Relaxed structures from a DFT study of these cases:
- a C dangling bond (backed by three Si) with added H near the interface of Al2O3 on 4H-SiC(0001)
- a C dangling bond (backed by three Si) near the interface of Al2O3 on 4H-SiC(0001)

They can include metastable forms and reference structures, such as a clean host or a free molecule. Learned potentials proposed many of the starting structures, and made any amorphous part.

A periodic cell (Al50C75H4O81Si75, charge +2), relaxed in r2SCAN:
285
Lattice="11.0974 0 0 -0.4268 11.0892 0 0.2194 0.2714 24.2736" pbc="T T T"
C 8.164 0.781 0.117
C 10.309 3.061 0.214
C 7.298 3.732 0.206
C 4.264 4.43 0.171
C 6.466 6.644 0.218
C 0.414 8.191 0.2
C 5.567 9.618 0.175
C 0.038 0.077 0.269
C 5.161 1.507 0.309
C 3.405 7.514 0.27
C 8.659 8.896 0.254
C 2.563 10.475 0.267
C 2.198 2.328 0.36
C 1.268 5.217 0.358
C 9.441 5.962 0.422
Si 6.474 0.249 0.801
Si 8.591 2.503 0.787
Si 5.599 3.257 0.839
Si 4.729 6.173 0.767
Si 6.872 8.382 0.791
Si 0.449 1.829 0.881
Si 7.713 5.43 0.899
Si 1.686 6.999 0.868
Si 3.914 9.198 0.907
Si 0.863 9.869 0.883
Si 8.98 10.661 0.858
Si 3.484 1.061 0.981
Si 2.633 4.041 1
Si 10.685 4.716 1.049
Si 9.898 7.676 0.986
C 6.453 0.287 2.722
C 8.583 2.511 2.721
C 5.585 3.26 2.746
C 4.716 6.218 2.703
C 6.888 8.428 2.712
C 3.457 1.049 2.822
C 0.476 1.791 2.774
C 2.599 4.015 2.843
C 7.714 5.46 2.785
C 1.732 6.955 2.773
C 9.864 7.694 2.839
C 3.872 9.196 2.776
C 0.896 9.914 2.768
C 9.008 10.657 2.753
C 10.7 4.728 2.879
Si 1.743 0.547 3.419
Si 9.854 1.291 3.394
Si 6.879 2.016 3.366
Si 3.901 2.778 3.437
Si 8.98 4.221 3.434
Si 6.005 4.983 3.39
Si 3.033 5.747 3.422
Si 8.144 7.19 3.409
Si 5.173 7.935 3.364
Si 2.173 8.678 3.413
Si 10.283 9.426 3.42
Si 7.301 10.149 3.378
Si 4.333 10.9 3.416
Si 0.895 3.499 3.462
Si 0.042 6.462 3.462
C 1.744 0.547 5.306
C 9.855 1.294 5.293
C 6.867 2.023 5.274
C 3.886 2.77 5.316
C 0.897 3.502 5.335
C 8.991 4.237 5.318
C 6.004 4.99 5.287
C 3.029 5.734 5.311
C 0.042 6.463 5.335
C 8.143 7.202 5.299
C 5.162 7.94 5.271
C 2.173 8.679 5.302
C 10.284 9.43 5.304
C 7.296 10.154 5.277
C 4.312 10.899 5.299
Si 6.444 0.3 5.919
Si 3.453 1.042 5.932
Si 0.464 1.778 5.943
Si 8.564 2.517 5.933
Si 5.597 3.264 5.926
Si 2.604 4.006 5.947
Si 7.712 5.481 5.931
Si 4.734 6.224 5.933
Si 9.85 7.705 5.934
Si 6.863 8.436 5.924
Si 3.882 9.173 5.928
Si 0.893 9.913 5.938
Si 8.997 10.66 5.923
Si 10.702 4.736 5.952
Si 1.747 6.959 5.952
C 6.438 0.293 7.801
C 3.456 1.041 7.811
C 0.472 1.773 7.823
C 8.563 2.516 7.819
C 5.602 3.267 7.81
C 2.607 3.999 7.827
C 10.708 4.732 7.83
C 7.725 5.484 7.81
C 4.739 6.221 7.818
C 1.75 6.947 7.832
C 9.855 7.704 7.807
C 6.862 8.433 7.809
C 3.88 9.171 7.819
C 0.9 9.901 7.818
C 8.999 10.657 7.806
Si 5.165 1.54 8.437
Si 10.712 11.133 8.448
Si 8.129 0.789 8.451
Si 2.181 2.275 8.46
Si 10.272 3.001 8.451
Si 7.299 3.777 8.47
Si 4.315 4.495 8.456
Si 1.318 5.224 8.472
Si 9.426 5.988 8.456
Si 6.445 6.71 8.468
Si 3.453 7.449 8.468
Si 0.462 8.178 8.463
Si 8.565 8.934 8.45
Si 5.584 9.663 8.468
Si 2.599 10.412 8.464
C 8.111 0.781 10.34
C 5.168 1.549 10.303
C 10.263 2.984 10.328
C 4.318 4.486 10.345
C 9.445 6.002 10.322
C 6.454 6.703 10.348
C 8.563 8.938 10.323
C 10.721 11.115 10.326
C 2.192 2.277 10.363
C 7.311 3.797 10.379
C 1.319 5.203 10.371
C 3.447 7.44 10.36
C 0.473 8.161 10.351
C 5.576 9.653 10.366
C 2.602 10.42 10.362
Si 0.472 1.758 10.921
Si 8.547 2.5 10.918
Si 5.613 3.262 10.947
Si 8.993 10.654 10.928
Si 6.401 0.289 10.995
Si 3.483 1.058 10.975
Si 2.617 3.998 10.968
Si 10.683 4.723 10.958
Si 4.756 6.214 10.968
Si 1.744 6.915 10.985
Si 9.852 7.718 10.98
Si 6.869 8.42 11.013
Si 3.873 9.158 10.977
Si 0.902 9.876 10.969
Si 7.779 5.538 11.054
H 0.505 1.713 12.394
O 10.564 4.678 12.537
H 4.728 6.191 12.457
O 6.174 0.339 12.618
O 3.624 1.144 12.645
O 8.422 2.446 12.571
O 5.593 3.19 12.61
O 2.76 4.012 12.641
O 1.823 6.868 12.641
O 9.738 7.899 12.625
O 6.899 8.293 12.608
O 3.756 9.253 12.621
O 0.884 9.675 12.607
O 9.066 10.74 12.556
O 7.987 5.715 12.677
Al 4.248 10.823 13.496
Al 3.985 2.89 13.591
Al 8.103 7.438 13.577
Al 9.353 4.114 13.686
Al 1.994 8.481 13.7
Al 10.171 9.435 13.715
Al 9.567 1.049 13.772
Al 6.897 2.369 13.773
Al 2.549 5.428 13.948
O 10.329 2.629 14.137
O 10.502 11.131 14.406
O 7.96 1.032 14.613
O 5.135 1.94 14.643
O 7.733 3.777 14.6
O 8.69 8.923 14.624
O 2.709 10.152 14.606
O 3.928 4.397 14.736
O 2.872 7.093 14.735
O 0.459 8.734 14.783
O 2.057 1.726 14.861
Al 1.115 11.099 14.878
O 1.256 4.573 14.964
Al 0.707 2.827 15.061
O 9.753 5.247 15.059
O 5.155 10.454 15.139
O 7.61 6.831 15.247
Al 7.923 5.146 15.74
Al 6.686 11.178 15.784
Al 0.128 5.511 15.986
Al 3.825 9.619 16.074
Al 8.142 8.39 16.229
Al 4.743 1.386 16.26
Al 4.443 4.41 16.421
Al 2.844 7.171 16.496
O 10.96 2.394 16.633
Al 0.376 8.619 16.609
O 0.596 10.698 16.613
O 0.982 6.893 16.655
O 6.235 4.396 16.756
O 4.533 8.01 16.822
O 6.402 1.381 16.9
O 2.311 8.892 16.857
O 7.365 10.016 16.909
O 3.474 11.128 17.034
O 4.058 2.788 17.139
O 9.703 8.463 17.151
O 8.874 5.061 17.325
O 3.257 5.544 17.27
Al 0.234 0.952 17.567
O 0.334 4.707 17.637
Al 6.854 2.954 17.682
Al 10.031 3.572 17.748
O 7.294 7.449 17.723
Al 1.92 10.456 17.859
O 8.529 2.615 18.081
Al 5.629 7.781 18.197
O 1.843 1.117 18.387
Al 1.869 5.183 18.399
Al 8.644 6.477 18.362
Al 3.28 2.133 18.578
O 0.573 9.08 18.619
O 9.666 11.219 18.556
Al 7.111 10.315 18.687
O 5.538 9.48 18.897
Al 9.89 9.078 18.962
O 10.626 2.618 19.235
O 2.379 3.574 19.203
Al 9.149 1.462 19.396
O 6.167 3.455 19.35
O 9.818 7.246 19.426
O 2.686 10.005 19.36
O 4.595 1.193 19.481
O 5.358 6.453 19.503
O 7.362 0.814 19.568
O 8.184 9.308 19.614
O 1.684 6.444 19.676
Al 4.301 10.477 19.665
O 8.133 5.509 19.773
Al 1.774 8.42 19.821
Al 6.473 5.109 19.929
Al 1.015 2.835 20.097
Al 5.936 2.036 20.434
O 3.371 8.124 20.608
Al 9.426 6.285 20.919
O 1.516 1.365 21.045
Al 4.423 6.88 21.026
O 10.202 9.684 20.977
O 9.62 1.155 21.205
O 0.683 4.174 21.187
Al 1.503 5.811 21.408
Al 8.502 9.181 21.4
O 4.498 10.334 21.439
Al 11.159 0.257 21.471
O 1.361 9.091 21.519
O 4.428 2.558 21.607
O 3.416 5.475 21.601
O 11.018 6.832 21.743
O 8.276 7.394 21.72
O 7.202 2.334 21.795
O 6.431 5.139 21.779
O 5.707 7.873 21.856
O 9.243 4.685 22.019
Al 3.021 9.327 22.019
O 7.26 10.354 21.973
Al 2.996 1.445 22.105
Al 8.254 0.937 22.366
Al 7.65 3.953 22.505
Al -0.025 8.524 22.499
Al 5.741 9.595 22.474
Al 3.946 4.067 22.597
Al 6.87 6.779 22.556
Al 10.836 4.19 22.716
O 2.739 10.962 23.041
O 0.374 0.35 23.142
O 3.504 8.059 23.138
O 9.348 9.145 23.129
O 2.601 2.815 23.175
O 1.223 5.247 23.223
H 5.355 1.772 23.488
H 9.712 6.282 23.608

A periodic cell (Al50C75H4O81Si75), relaxed in r2SCAN:
285
Lattice="11.0974 0 0 -0.4268 11.0892 0 0.2194 0.2714 24.2736" pbc="T T T"
C 8.166 0.792 0.115
C 10.316 3.117 0.14
C 7.286 3.741 0.203
C 4.264 4.431 0.169
C 6.466 6.652 0.215
C 5.571 9.623 0.185
C 0.05 0.042 0.271
C 5.158 1.51 0.316
C 3.426 7.512 0.285
C 0.419 8.241 0.258
C 8.631 8.903 0.301
C 2.575 10.467 0.298
C 2.21 2.33 0.374
C 1.313 5.242 0.379
C 9.447 5.982 0.403
Si 6.471 0.261 0.805
Si 0.437 1.855 0.789
Si 8.608 2.537 0.755
Si 5.589 3.266 0.841
Si 4.725 6.179 0.768
Si 6.859 8.39 0.811
Si 7.718 5.444 0.885
Si 1.694 7.02 0.862
Si 3.913 9.203 0.911
Si 8.973 10.677 0.862
Si 3.479 1.069 0.991
Si 2.629 4.054 1.012
Si 10.706 4.737 1.011
Si 9.892 7.692 1
Si 0.881 9.901 0.955
C 6.459 0.292 2.725
C 0.474 1.786 2.723
C 8.594 2.52 2.704
C 5.592 3.262 2.748
C 4.725 6.216 2.709
C 6.887 8.429 2.726
C 3.466 1.049 2.833
C 7.723 5.466 2.777
C 1.743 6.967 2.775
C 3.88 9.199 2.785
C 0.907 9.925 2.815
C 9.011 10.661 2.755
C 2.614 4.011 2.854
C 10.712 4.739 2.856
C 9.868 7.699 2.851
Si 1.745 0.564 3.418
Si 9.86 1.302 3.376
Si 6.888 2.026 3.355
Si 3.907 2.781 3.439
Si 0.896 3.499 3.433
Si 8.992 4.231 3.414
Si 6.01 4.989 3.385
Si 3.036 5.751 3.415
Si 8.147 7.195 3.409
Si 5.171 7.938 3.367
Si 2.182 8.683 3.426
Si 10.285 9.434 3.428
Si 7.302 10.155 3.379
Si 4.336 10.904 3.419
Si 0.053 6.47 3.455
C 1.751 0.558 5.307
C 9.865 1.298 5.283
C 6.879 2.026 5.269
C 3.898 2.772 5.32
C 0.902 3.501 5.318
C 9.002 4.242 5.307
C 6.015 4.992 5.286
C 3.037 5.738 5.309
C 0.052 6.467 5.334
C 8.15 7.205 5.302
C 5.168 7.943 5.277
C 2.183 8.684 5.314
C 10.29 9.435 5.311
C 7.303 10.158 5.28
C 4.321 10.902 5.305
Si 6.455 0.303 5.915
Si 3.464 1.046 5.929
Si 0.472 1.782 5.934
Si 8.577 2.52 5.92
Si 5.61 3.266 5.919
Si 2.613 4.006 5.932
Si 10.714 4.736 5.938
Si 7.723 5.481 5.922
Si 4.745 6.225 5.926
Si 1.759 6.959 5.948
Si 9.86 7.704 5.93
Si 6.872 8.437 5.921
Si 3.894 9.175 5.93
Si 0.903 9.917 5.934
Si 9.006 10.663 5.919
C 6.446 0.298 7.802
C 3.464 1.045 7.812
C 0.479 1.778 7.819
C 8.572 2.52 7.812
C 5.612 3.27 7.807
C 2.614 4.003 7.819
C 10.717 4.736 7.822
C 7.735 5.488 7.806
C 4.748 6.225 7.817
C 1.759 6.952 7.832
C 9.864 7.708 7.807
C 6.87 8.438 7.811
C 3.889 9.177 7.825
C 0.908 9.908 7.819
C 9.005 10.663 7.805
Si 8.14 0.792 8.441
Si 5.177 1.542 8.428
Si 2.191 2.278 8.448
Si 10.283 3.004 8.437
Si 4.326 4.497 8.44
Si 9.44 5.988 8.444
Si 8.577 8.935 8.442
Si 10.722 11.136 8.438
Si 7.314 3.779 8.454
Si 1.33 5.226 8.458
Si 6.459 6.71 8.459
Si 3.465 7.452 8.461
Si 0.473 8.18 8.454
Si 5.596 9.665 8.465
Si 2.61 10.416 8.458
C 8.118 0.785 10.339
C 5.177 1.554 10.302
C 10.271 2.99 10.319
C 4.328 4.491 10.336
C 9.458 6.004 10.317
C 6.466 6.705 10.347
C 0.483 8.168 10.349
C 8.573 8.941 10.322
C 10.727 11.121 10.322
C 2.198 2.284 10.359
C 7.324 3.8 10.369
C 1.33 5.209 10.363
C 3.456 7.447 10.361
C 5.584 9.657 10.373
C 2.609 10.428 10.365
Si 0.474 1.766 10.908
Si 8.555 2.506 10.9
Si 5.624 3.272 10.92
Si 2.624 4.007 10.949
Si 10.693 4.731 10.941
Si 8.997 10.66 10.912
Si 6.404 0.297 10.987
Si 3.488 1.072 10.964
Si 7.788 5.543 11.036
Si 4.764 6.221 10.953
Si 1.75 6.923 10.97
Si 9.858 7.726 10.965
Si 6.874 8.425 11.004
Si 3.876 9.169 10.968
Si 0.905 9.887 10.957
H 0.504 1.719 12.383
H 4.731 6.19 12.444
O 10.595 4.673 12.525
O 9.076 10.743 12.548
O 6.176 0.345 12.62
O 3.632 1.167 12.645
O 8.434 2.449 12.563
O 5.618 3.209 12.592
O 2.776 4.025 12.631
O 1.828 6.877 12.636
O 9.749 7.903 12.621
O 6.912 8.289 12.604
O 3.747 9.264 12.625
O 0.884 9.691 12.604
O 8.012 5.701 12.669
Al 4.238 10.844 13.483
Al 4.03 2.93 13.556
Al 8.12 7.431 13.559
Al 9.358 4.128 13.651
Al 2.011 8.499 13.678
Al 10.163 9.453 13.691
Al 9.567 1.064 13.752
Al 6.909 2.376 13.756
Al 2.547 5.438 13.928
O 10.327 2.639 14.133
O 10.475 11.136 14.423
O 7.965 1.038 14.607
O 5.154 1.979 14.632
O 7.744 3.78 14.592
O 8.697 8.921 14.62
O 2.714 10.155 14.618
O 3.942 4.418 14.72
O 2.87 7.104 14.729
O 0.474 8.793 14.786
O 2.027 1.682 14.902
Al 1.083 11.059 14.898
O 1.266 4.562 14.961
O 9.765 5.261 15.026
Al 0.705 2.812 15.058
O 7.616 6.831 15.234
O 5.129 10.524 15.174
Al 7.951 5.15 15.721
Al 6.701 11.198 15.793
Al 0.13 5.501 15.976
Al 3.804 9.637 16.09
Al 4.757 1.358 16.226
Al 8.138 8.392 16.216
Al 4.455 4.403 16.404
Al 2.836 7.173 16.487
O 10.944 2.397 16.631
O 0.968 6.901 16.62
Al 0.367 8.622 16.608
O 0.571 10.689 16.649
O 6.245 4.402 16.759
O 4.527 8.027 16.812
O 6.41 1.392 16.898
O 2.302 8.893 16.881
O 7.371 10.023 16.908
O 4.074 2.773 17.103
O 3.444 11.143 17.059
O 9.695 8.448 17.155
O 8.923 5.09 17.296
O 3.264 5.543 17.251
Al 0.216 0.967 17.586
O 0.362 4.703 17.63
Al 6.845 2.958 17.692
O 7.289 7.465 17.7
Al 10.047 3.584 17.755
Al 1.892 10.443 17.898
O 8.528 2.658 18.103
Al 5.624 7.783 18.189
Al 8.647 6.499 18.339
O 1.825 1.121 18.419
Al 1.901 5.151 18.401
Al 3.308 2.095 18.535
O 0.563 9.056 18.642
O 9.653 11.23 18.576
Al 7.119 10.31 18.698
O 5.535 9.48 18.893
Al 9.885 9.05 18.972
O 10.654 2.596 19.222
O 2.419 3.541 19.158
O 6.137 3.442 19.347
Al 9.13 1.484 19.404
O 9.811 7.24 19.443
O 2.642 10.013 19.414
O 7.375 0.811 19.547
O 4.598 1.158 19.464
O 5.352 6.459 19.475
O 8.194 9.295 19.623
O 8.091 5.503 19.699
O 1.71 6.419 19.667
Al 4.281 10.44 19.689
Al 1.757 8.362 19.848
Al 6.443 5.103 19.922
Al 1.071 2.774 20.069
Al 5.887 2.034 20.446
O 3.395 8.131 20.582
Al 9.374 6.183 20.885
Al 4.444 6.885 21.026
O 10.196 9.751 21.019
O 1.51 1.315 21.078
O 9.578 1.215 21.227
O 0.834 4.022 21.228
Al 11.102 0.352 21.437
Al 1.56 5.706 21.391
Al 8.498 9.137 21.419
O 3.473 5.448 21.535
O 4.485 10.325 21.454
O 4.405 2.547 21.569
O 1.328 8.893 21.568
O 10.941 6.255 21.723
O 8.282 7.344 21.694
O 7.124 2.286 21.807
O 6.404 5.133 21.759
O 5.743 7.872 21.823
O 9.125 4.552 21.925
Al 2.998 9.286 22.031
O 7.248 10.337 21.956
Al 3.026 1.41 22.112
Al 8.207 0.924 22.382
Al 7.587 3.908 22.51
Al 5.729 9.576 22.494
Al 3.908 4.063 22.609
Al 10.815 4.461 22.608
Al 6.877 6.76 22.558
Al -0.03 9.097 22.718
O 2.7 10.921 23.038
O 3.577 8.058 23.13
O -0.067 11.014 23.096
O 2.666 2.757 23.19
O 1.428 5.212 23.228
O 9.264 9.094 23.153
H 5.35 1.773 23.496
H 9.719 6.364 23.59
